Relaxed point defects in La3Ag3As6LiMg2 (R3)

Each is one defect in a periodic cell, named by the atoms that it adds and removes. Nearby atoms may have rearranged, and its site needn't be the most stable one. Unless it was free, the lattice is the bulk crystal's, which may come from another functional.

One La vacancy (Ag12As24La11Li4Mg8), relaxed in r2SCAN:
59
Lattice="-7.5846 -4.379 7.1142 0 8.7579 7.1142 -7.5846 4.379 -7.1142" pbc="T T T"
As -7.578 4.38 -5.438
Mg -3.807 2.207 -2.759
Li -7.55 4.426 -2.791
Mg -7.586 8.771 -2.761
Mg -11.311 2.072 -2.677
As -8.798 2.278 -1.875
As -5.04 4.396 -1.801
As -8.847 6.592 -1.814
La -13.878 2.164 -0.027
La -6.372 2.185 -0.026
La -10.078 4.336 -0.024
La -6.317 6.571 0.006
As -7.593 -0.004 1.711
As -11.351 2.161 1.706
As -3.812 2.18 1.7
As -7.584 4.371 1.702
As -11.366 6.553 1.688
As -3.79 6.6 1.681
As -7.576 8.775 1.718
Ag -12.653 0.019 2.514
Ag -8.834 2.126 2.52
Ag -1.246 2.159 2.54
Ag -5.03 4.412 2.541
Ag -8.82 10.993 2.547
Ag -5.084 -0.02 2.571
Ag -12.593 4.397 2.55
Ag -8.875 6.562 2.557
Ag -5.047 8.761 2.554
Li -7.607 -0.017 4.343
Mg -11.361 2.188 4.347
Mg -7.566 4.347 4.348
Li -3.802 6.561 4.325
Mg -3.778 2.18 4.353
Li -11.322 6.663 4.391
Mg -7.705 8.762 4.43
As -8.881 -2.199 5.312
As -5.034 -0.028 5.283
As -8.847 2.185 5.309
As -5.046 4.35 5.299
As -12.64 4.379 5.286
As -8.794 6.501 5.257
As -1.268 6.563 5.301
As -12.732 8.762 5.252
As -5.088 8.774 5.288
La -10.103 0.01 7.126
La -6.313 2.162 7.114
La -2.534 4.388 7.118
La -10.117 4.453 7.087
La -13.851 6.617 7.084
La -6.348 6.572 7.081
La -2.551 8.74 7.114
As -7.567 -0.013 8.823
As -7.592 4.383 8.794
As -11.355 6.612 8.841
As -3.808 6.562 8.847
Ag -8.839 6.624 9.634
Ag -8.886 2.196 9.655
Ag -5.058 4.332 9.667
Mg -7.623 4.388 11.453
